Tetragonal La2Ir4Si4ON from first principles

La2Ir4Si4ON was built from LaRh2Si2N (I4/mmm; itself a constructed crystal) by making a 1 + 1 superlattice of N and O (001) planes (on the ordered crystal's own axes), then replacing Rh by Ir.

Method
Structure relaxed by PBEsol in the program VASP. Also run on that structure: the hybrid HSE06 (VASP). Relaxed separately: the machine-learned potential MACE-MPA-0.

Computing times, on virtual CPUs of a shared Intel Xeon server
Method | k-points | One run
PBEsol (VASP) | 8×8×3 | 5.4 min on 1 CPU
MS1 (VASP) | 8×8×3 | 8.8 min on 1 CPU
r2SCAN (VASP) | 8×8×3 | 3.3 min on 4 CPUs
HSE06 (VASP) | 8×8×4 | 62 min on 16 CPUs
MACE-MPA-0 | n/a | under 1 s on 1 CPU
One run is the wall time to compute the 12-atom cell from scratch, at fixed geometry with those k-points, plus any analysis of its bands, orbitals and charges, which differs between methods. HSE06 (VASP) takes its exact exchange from every second k-point along each axis.

A machine-learned potential finds that this structure, once disturbed, distorts and gains at least 5 meV per atom. HSE06 tends to make a metal's bands too wide and its moments too large, so a GGA is often nearer to measurement. The density of states is a broadened average over interpolated bands, and can be 20% or more from the value at the Fermi level itself.

Structure
data_La2Ir4Si4ON
_symmetry_space_group_name_H-M 'P4/mmm'
_symmetry_Int_Tables_number 123
_cell_length_a 4.051
_cell_length_b 4.051
_cell_length_c 11.632
_cell_angle_alpha 90
_cell_angle_beta 90
_cell_angle_gamma 90
loop_
_atom_site_label
_atom_site_fract_x
_atom_site_fract_y
_atom_site_fract_z
O1 0.5 0.5 0
N1 0 0 0.5
Si1 0 0 0.3527
Si2 0.5 0.5 0.1486
Ir1 0 0.5 0.2469
La1 0 0 0
La2 0.5 0.5 0.5

Stability
At 0 K, MACE-MPA-0 finds it unstable, with imaginary vibration in a supercell of 48 atoms (down to 47i cm⁻¹).

Properties
Property | Method and value
Formation energy (eV/atom) | PBEsol gives −1.323, MACE-MPA-0 gives −1.350
Volume per atom (Å³) | PBEsol gives 15.91, MACE-MPA-0 gives 16.24
Bulk modulus (GPa) | MACE-MPA-0 gives 177
Density of states within 0.4 eV of E_F (states/eV per atom) | PBEsol gives 0.35, HSE06 gives 0.25

It has no band gap in PBEsol. It has none in HSE06 either.